Relaxed structures from a DFT study of CH3NCH2 adsorbed on Si-terminated C54-TiSi2(111) precovered with 8.8 Si per nm²

They can include metastable forms and reference structures, such as a clean host or a free molecule. Learned potentials proposed many of the starting structures, and made any amorphous part.

A slab (C2H5NSi60Ti24), relaxed in rev-vdW-DF2 with the first 30 atoms held:
92
Lattice="11.8869 0 0 -3.2621 11.4608 0 0 0 25" pbc="T T F"
Si 0.07 2.651 6
Si 6.014 2.651 6
Si 2.945 6.471 6
Si 8.889 6.471 6
Si -0.123 10.292 6
Si 5.82 10.292 6
Si 3.042 1.896 6.934
Si 8.986 1.896 6.934
Si -0.026 5.716 6.934
Si 5.917 5.716 6.934
Si 2.849 9.536 6.934
Si 8.792 9.536 6.934
Ti 5.072 0.384 7.256
Ti 11.016 0.384 7.256
Ti 2.004 4.204 7.256
Ti 7.947 4.204 7.256
Ti -1.065 8.024 7.256
Ti 4.879 8.024 7.256
Ti -0.968 3.448 8.19
Ti 4.975 3.448 8.19
Ti 1.907 7.269 8.19
Ti 7.85 7.269 8.19
Ti -1.162 11.089 8.19
Ti 4.782 11.089 8.19
Si 1.062 1.936 8.512
Si 7.005 1.936 8.512
Si 3.937 5.757 8.512
Si 9.88 5.757 8.512
Si 0.868 9.577 8.512
Si 6.812 9.577 8.512
Si 4.013 1.19 9.436
Si 9.933 1.187 9.438
Si 0.948 5.009 9.415
Si 6.89 5.006 9.424
Si -2.116 8.831 9.422
Si 3.816 8.826 9.424
Si 2.908 3.44 9.688
Si 8.846 3.453 9.678
Si -0.159 7.261 9.696
Si 5.788 7.26 9.688
Si 2.713 11.094 9.71
Si 8.657 11.092 9.72
Si -0.016 2.663 10.68
Si 5.894 2.655 10.667
Si 2.831 6.467 10.673
Si 8.785 6.48 10.679
Si -0.223 10.302 10.692
Si 5.723 10.286 10.68
Ti 2.019 1.153 11.002
Ti -1.039 4.983 10.976
Ti 4.904 4.983 10.99
Ti 1.82 8.785 10.981
Ti 7.79 8.797 10.979
Ti 7.942 1.147 11.065
Ti 1.86 4.212 11.92
Ti 7.799 4.218 11.915
Ti -1.191 8.031 11.931
Ti 4.735 7.994 11.911
Ti 4.96 0.407 11.982
Ti 10.87 0.391 11.994
Si 9.845 2.773 12.03
Si 3.725 10.324 12.15
Si 3.918 2.764 12.168
Si 0.851 6.559 12.162
Si 6.805 6.571 12.169
Si -2.202 10.385 12.182
Si 3.804 5.709 13.173
Si 9.764 5.712 13.161
Si 6.743 9.397 13.199
Si 0.792 9.523 13.209
Si 1.18 2.039 13.295
Si 6.95 2.035 13.285
Si 8.754 0.128 13.424
Si -0.19 4.282 13.545
Si 2.665 8.023 13.539
Si 2.863 0.373 13.561
Si 5.748 4.296 13.581
Si 8.675 8.042 13.575
Si 10.784 2.031 14.051
Si 4.737 2.041 14.308
Si 7.685 5.8 14.349
Si 4.66 9.384 14.326
Si 1.729 5.777 14.358
Si -1.301 9.591 14.37
N 8.141 1.319 14.783
C 9.301 2.131 15.298
H 9.008 3.188 15.422
H 6.537 0.166 15.585
C 7.377 0.778 15.935
H 9.583 1.73 16.285
H 6.985 1.619 16.528
H 8.035 0.152 16.558

A slab (C2H5NSi60Ti24), relaxed in rev-vdW-DF2 with the first 30 atoms held:
92
Lattice="11.8869 0 0 -3.2621 11.4608 0 0 0 25" pbc="T T F"
Si 0.07 2.651 6
Si 6.014 2.651 6
Si 2.945 6.471 6
Si 8.889 6.471 6
Si -0.123 10.292 6
Si 5.82 10.292 6
Si 3.042 1.896 6.934
Si 8.986 1.896 6.934
Si -0.026 5.716 6.934
Si 5.917 5.716 6.934
Si 2.849 9.536 6.934
Si 8.792 9.536 6.934
Ti 5.072 0.384 7.256
Ti 11.016 0.384 7.256
Ti 2.004 4.204 7.256
Ti 7.947 4.204 7.256
Ti -1.065 8.024 7.256
Ti 4.879 8.024 7.256
Ti -0.968 3.448 8.19
Ti 4.975 3.448 8.19
Ti 1.907 7.269 8.19
Ti 7.85 7.269 8.19
Ti -1.162 11.089 8.19
Ti 4.782 11.089 8.19
Si 1.062 1.936 8.512
Si 7.005 1.936 8.512
Si 3.937 5.757 8.512
Si 9.88 5.757 8.512
Si 0.868 9.577 8.512
Si 6.812 9.577 8.512
Si 4.009 1.188 9.443
Si 9.963 1.184 9.416
Si 0.941 5.005 9.421
Si 6.894 5.008 9.422
Si -2.115 8.828 9.427
Si 3.814 8.829 9.421
Si 8.857 3.433 9.695
Si 2.908 3.452 9.692
Si -0.157 7.26 9.695
Si 5.782 7.264 9.694
Si 2.711 11.091 9.723
Si 8.663 11.084 9.694
Si -0.034 2.648 10.677
Si 5.938 2.661 10.717
Si 2.836 6.477 10.68
Si 8.782 6.473 10.668
Si -0.233 10.291 10.697
Si 5.702 10.285 10.675
Ti 7.985 1.145 10.982
Ti -1.046 4.974 10.981
Ti 4.912 4.99 10.995
Ti 1.828 8.799 10.991
Ti 7.763 8.789 10.966
Ti 2.042 1.154 11.077
Ti 10.858 0.371 11.914
Ti 1.857 4.21 11.935
Ti 7.825 4.229 11.914
Ti -1.216 8.011 11.916
Ti 4.734 8.033 11.927
Ti 4.926 0.407 11.993
Si 3.917 2.769 12.086
Si 6.797 6.577 12.146
Si 9.86 2.735 12.183
Si 0.851 6.564 12.163
Si -2.241 10.355 12.167
Si 3.728 10.392 12.184
Si 0.862 1.905 13.134
Si 3.823 5.739 13.182
Si 9.788 5.717 13.182
Si 0.746 9.504 13.201
Si 6.713 9.512 13.186
Si 7.206 2.04 13.266
Si 8.598 8.039 13.536
Si 8.842 0.356 13.551
Si -0.211 4.237 13.57
Si 5.774 4.341 13.571
Si 2.673 8.066 13.562
Si 2.833 0.27 13.656
Si 5.013 2.106 14.112
Si 1.724 5.781 14.33
Si 7.7 5.79 14.335
Si -1.365 9.456 14.313
Si 10.737 1.953 14.38
Si 4.623 9.587 14.357
C 3.119 0.835 15.503
N 4.099 1.905 15.547
H 2.159 1.163 15.945
H 0.183 11.39 16.054
H 4.938 3.478 16.659
C 4.218 2.658 16.785
H 3.242 3.095 17.064
H 4.56 2.016 17.617

A slab (C2H5NSi60Ti24), relaxed in rev-vdW-DF2 with the first 30 atoms held:
92
Lattice="11.8869 0 0 -3.2621 11.4608 0 0 0 25" pbc="T T F"
Si 0.07 2.651 6
Si 6.014 2.651 6
Si 2.945 6.471 6
Si 8.889 6.471 6
Si -0.123 10.292 6
Si 5.82 10.292 6
Si 3.042 1.896 6.934
Si 8.986 1.896 6.934
Si -0.026 5.716 6.934
Si 5.917 5.716 6.934
Si 2.849 9.536 6.934
Si 8.792 9.536 6.934
Ti 5.072 0.384 7.256
Ti 11.016 0.384 7.256
Ti 2.004 4.204 7.256
Ti 7.947 4.204 7.256
Ti -1.065 8.024 7.256
Ti 4.879 8.024 7.256
Ti -0.968 3.448 8.19
Ti 4.975 3.448 8.19
Ti 1.907 7.269 8.19
Ti 7.85 7.269 8.19
Ti -1.162 11.089 8.19
Ti 4.782 11.089 8.19
Si 1.062 1.936 8.512
Si 7.005 1.936 8.512
Si 3.937 5.757 8.512
Si 9.88 5.757 8.512
Si 0.868 9.577 8.512
Si 6.812 9.577 8.512
Si 4.023 1.187 9.427
Si 9.951 1.185 9.421
Si 0.949 5.004 9.416
Si 6.886 5.007 9.442
Si -2.118 8.827 9.423
Si 3.82 8.822 9.424
Si 2.912 3.441 9.694
Si 8.846 3.445 9.72
Si -0.158 7.253 9.69
Si 5.792 7.271 9.7
Si 2.719 11.078 9.695
Si 8.659 11.082 9.695
Si -0.049 2.643 10.672
Si 5.903 2.655 10.703
Si 2.838 6.471 10.669
Si 8.799 6.474 10.729
Si -0.228 10.299 10.669
Si 5.713 10.295 10.68
Ti 2.013 1.151 10.966
Ti 7.965 1.156 10.988
Ti -1.032 4.965 10.982
Ti 1.828 8.795 10.979
Ti 7.787 8.807 10.995
Ti 4.916 4.982 11.067
Ti 4.931 0.38 11.918
Ti 10.872 0.389 11.929
Ti 1.836 4.188 11.909
Ti 4.733 8.031 11.929
Ti -1.177 8.058 11.909
Ti 7.793 4.215 11.987
Si 6.783 6.587 12.143
Si 3.893 2.728 12.171
Si 9.867 2.747 12.179
Si 0.853 6.561 12.177
Si -2.212 10.398 12.155
Si 3.728 10.382 12.165
Si 3.721 5.737 13.1
Si 0.969 1.869 13.186
Si 6.908 1.879 13.205
Si 0.78 9.546 13.179
Si 6.7 9.542 13.184
Si 10.124 5.9 13.272
Si 2.864 0.409 13.54
Si -0.179 4.166 13.541
Si 8.811 0.422 13.561
Si 2.668 8.064 13.572
Si 8.665 8.16 13.562
Si 5.723 4.128 13.671
Si 7.961 5.87 14.104
Si 4.789 1.837 14.302
Si -1.302 9.619 14.344
Si 4.604 9.601 14.336
Si 10.766 1.943 14.359
Si 1.717 5.778 14.366
N 5.814 4.816 15.289
C 7.021 5.514 15.713
H 3.954 4.093 15.977
H 6.772 6.471 16.212
C 4.822 4.658 16.343
H 7.623 4.911 16.424
H 4.468 5.643 16.699
H 5.253 4.11 17.202

A slab (C2H5NSi60Ti24), relaxed in rev-vdW-DF2 with the first 30 atoms held:
92
Lattice="11.8869 0 0 -3.2621 11.4608 0 0 0 25" pbc="T T F"
Si 0.07 2.651 6
Si 6.014 2.651 6
Si 2.945 6.471 6
Si 8.889 6.471 6
Si -0.123 10.292 6
Si 5.82 10.292 6
Si 3.042 1.896 6.934
Si 8.986 1.896 6.934
Si -0.026 5.716 6.934
Si 5.917 5.716 6.934
Si 2.849 9.536 6.934
Si 8.792 9.536 6.934
Ti 5.072 0.384 7.256
Ti 11.016 0.384 7.256
Ti 2.004 4.204 7.256
Ti 7.947 4.204 7.256
Ti -1.065 8.024 7.256
Ti 4.879 8.024 7.256
Ti -0.968 3.448 8.19
Ti 4.975 3.448 8.19
Ti 1.907 7.269 8.19
Ti 7.85 7.269 8.19
Ti -1.162 11.089 8.19
Ti 4.782 11.089 8.19
Si 1.062 1.936 8.512
Si 7.005 1.936 8.512
Si 3.937 5.757 8.512
Si 9.88 5.757 8.512
Si 0.868 9.577 8.512
Si 6.812 9.577 8.512
Si 4.017 1.197 9.435
Si 9.926 1.192 9.444
Si 0.944 5.008 9.418
Si 6.882 5.014 9.419
Si -2.113 8.823 9.42
Si 3.817 8.83 9.423
Si 2.905 3.442 9.7
Si 8.843 3.455 9.674
Si -0.154 7.26 9.699
Si 5.784 7.269 9.695
Si 2.715 11.095 9.71
Si 8.665 11.076 9.692
Si -0.013 2.659 10.674
Si 5.894 2.652 10.681
Si 2.83 6.461 10.684
Si 8.783 6.48 10.674
Si -0.217 10.295 10.686
Si 5.723 10.299 10.687
Ti 2.02 1.141 10.981
Ti -1.039 4.979 10.994
Ti 4.902 4.982 10.998
Ti 1.816 8.774 10.967
Ti 7.787 8.798 10.976
Ti 7.953 1.169 11.128
Ti 10.938 0.387 11.901
Ti 1.834 4.204 11.943
Ti 7.802 4.234 11.898
Ti -1.192 8.024 11.929
Ti 4.735 8.015 11.93
Ti 4.95 0.405 11.974
Si 9.848 2.756 12.029
Si 3.69 10.327 12.141
Si 3.897 2.761 12.186
Si 0.852 6.561 12.178
Si 6.801 6.577 12.166
Si -2.19 10.366 12.167
Si 3.812 5.701 13.191
Si 9.754 5.729 13.18
Si 0.796 9.525 13.195
Si 6.747 9.465 13.201
Si 1.21 2 13.271
Si 8.875 0.167 13.417
Si 7.027 2.065 13.416
Si 5.751 4.273 13.543
Si 2.662 8.041 13.549
Si 2.881 0.356 13.571
Si -0.218 4.328 13.638
Si 8.653 8.055 13.562
Si 10.818 2.035 14.024
Si 4.75 2.009 14.306
Si 7.662 5.821 14.34
Si 4.621 9.525 14.328
Si 1.741 5.802 14.379
Si -1.299 9.579 14.357
N 9.325 1.258 14.947
C 8.065 2.069 15.115
H 8.302 3.096 15.442
H 7.466 1.581 15.901
H 7.376 11.418 15.993
C 9.747 0.571 16.196
H 5.672 11.378 16.546
H 9.984 1.319 16.968

A slab (Si60Ti24), relaxed in rev-vdW-DF2 with the first 30 atoms held:
84
Lattice="11.8869 0 0 -3.2621 11.4608 0 0 0 25" pbc="T T F"
Si 0.07 2.651 6
Si 6.014 2.651 6
Si 2.945 6.471 6
Si 8.889 6.471 6
Si -0.123 10.292 6
Si 5.82 10.292 6
Si 3.042 1.896 6.934
Si 8.986 1.896 6.934
Si -0.026 5.716 6.934
Si 5.917 5.716 6.934
Si 2.849 9.536 6.934
Si 8.792 9.536 6.934
Ti 5.072 0.384 7.256
Ti 11.016 0.384 7.256
Ti 2.004 4.204 7.256
Ti 7.947 4.204 7.256
Ti -1.065 8.024 7.256
Ti 4.879 8.024 7.256
Ti -0.968 3.448 8.19
Ti 4.975 3.448 8.19
Ti 1.907 7.269 8.19
Ti 7.85 7.269 8.19
Ti -1.162 11.089 8.19
Ti 4.782 11.089 8.19
Si 1.062 1.936 8.512
Si 7.005 1.936 8.512
Si 3.937 5.757 8.512
Si 9.88 5.757 8.512
Si 0.868 9.577 8.512
Si 6.812 9.577 8.512
Si 4.016 1.183 9.428
Si 9.96 1.183 9.428
Si 0.947 5.004 9.428
Si 6.891 5.004 9.428
Si -2.121 8.824 9.427
Si 3.822 8.824 9.427
Si 2.914 3.442 9.702
Si 8.858 3.441 9.702
Si -0.154 7.262 9.702
Si 5.789 7.262 9.702
Si 2.721 11.082 9.702
Si 8.664 11.082 9.702
Si -0.04 2.655 10.684
Si 5.903 2.655 10.684
Si 2.835 6.475 10.684
Si 8.778 6.475 10.683
Si -0.234 10.295 10.683
Si 5.71 10.295 10.684
Ti 2.023 1.159 10.99
Ti 7.967 1.159 10.991
Ti -1.045 4.98 10.991
Ti 4.899 4.98 10.991
Ti 1.83 8.8 10.99
Ti 7.773 8.8 10.99
Ti 4.932 0.385 11.932
Ti 10.875 0.385 11.932
Ti 1.863 4.205 11.932
Ti 7.807 4.206 11.931
Ti -1.205 8.026 11.931
Ti 4.738 8.026 11.931
Si 3.923 2.742 12.173
Si 9.867 2.742 12.172
Si 0.855 6.563 12.173
Si 6.798 6.563 12.172
Si -2.214 10.383 12.172
Si 3.73 10.383 12.173
Si 0.955 1.894 13.2
Si 6.899 1.895 13.2
Si 3.831 5.714 13.2
Si 9.774 5.716 13.2
Si 0.762 9.535 13.2
Si 6.705 9.534 13.2
Si 2.865 0.423 13.567
Si 8.808 0.423 13.568
Si -0.204 4.243 13.568
Si 5.741 4.244 13.568
Si 2.671 8.063 13.568
Si 8.615 8.064 13.568
Si 4.802 1.964 14.344
Si 10.745 1.963 14.343
Si 1.733 5.782 14.343
Si 7.677 5.785 14.342
Si -1.335 9.605 14.343
Si 4.607 9.604 14.343
